Relaxed structures from a DFT study of the aqueous cleavage of the Si-Br bond of SiH(SiH3)2-Br (a cluster model of silicon after a halogen's etch) by OH⁻; 3 further explicit waters

They can include metastable forms and fragments. Learned potentials proposed many of the starting structures.

The reactants' complex (1 Br, 14 H, 4 O and 3 Si atoms, charge -1, singlet), relaxed in B3LYP-D4 in a continuum of water:
22
pbc="F F F"
Si -0.679 -1.423 -2.073
Si 0.982 0.105 -1.434
Si 0.269 2.318 -1.128
Br 2.415 0.191 -3.232
O 1.575 1.406 2.154
O -0.425 -0.275 2.192
O 0.378 -2.579 1.253
O -2.725 0.401 1.161
H -1.766 -1.492 -1.067
H -0.078 -2.768 -2.26
H -1.244 -0.959 -3.367
H 1.82 -0.391 -0.317
H -0.381 2.757 -2.391
H -0.703 2.426 -0.015
H 1.446 3.185 -0.865
H 2.267 0.975 1.634
H -0.596 -0.446 3.129
H 0.802 0.743 2.158
H 1.256 -2.42 0.88
H 0.079 -1.674 1.612
H -2.867 -0.206 0.421
H -1.825 0.127 1.553

The products' complex (1 Br, 14 H, 4 O and 3 Si atoms, charge -1, singlet), relaxed in B3LYP-D4 in a continuum of water:
22
pbc="F F F"
Si -2.176 -1.217 -1.105
Si -1.712 0.398 0.542
Si -1.329 2.471 -0.503
Br 2.128 1.823 1.271
O -0.438 -0.115 1.499
O 1.112 -2.212 0.371
O 1.846 -0.172 -1.412
O 3.299 -1.307 1.945
H -1.104 -1.253 -2.135
H -3.456 -0.866 -1.778
H -2.312 -2.577 -0.519
H -2.916 0.53 1.411
H -1.047 3.566 0.459
H -2.583 2.81 -1.236
H -0.228 2.39 -1.496
H 0.355 0.478 1.527
H 0.493 -1.655 0.886
H 1.944 0.502 -0.703
H 1.372 -1.609 -0.362
H 1.081 0.127 -1.928
H 2.59 -1.754 1.431
H 3.082 -0.359 1.834
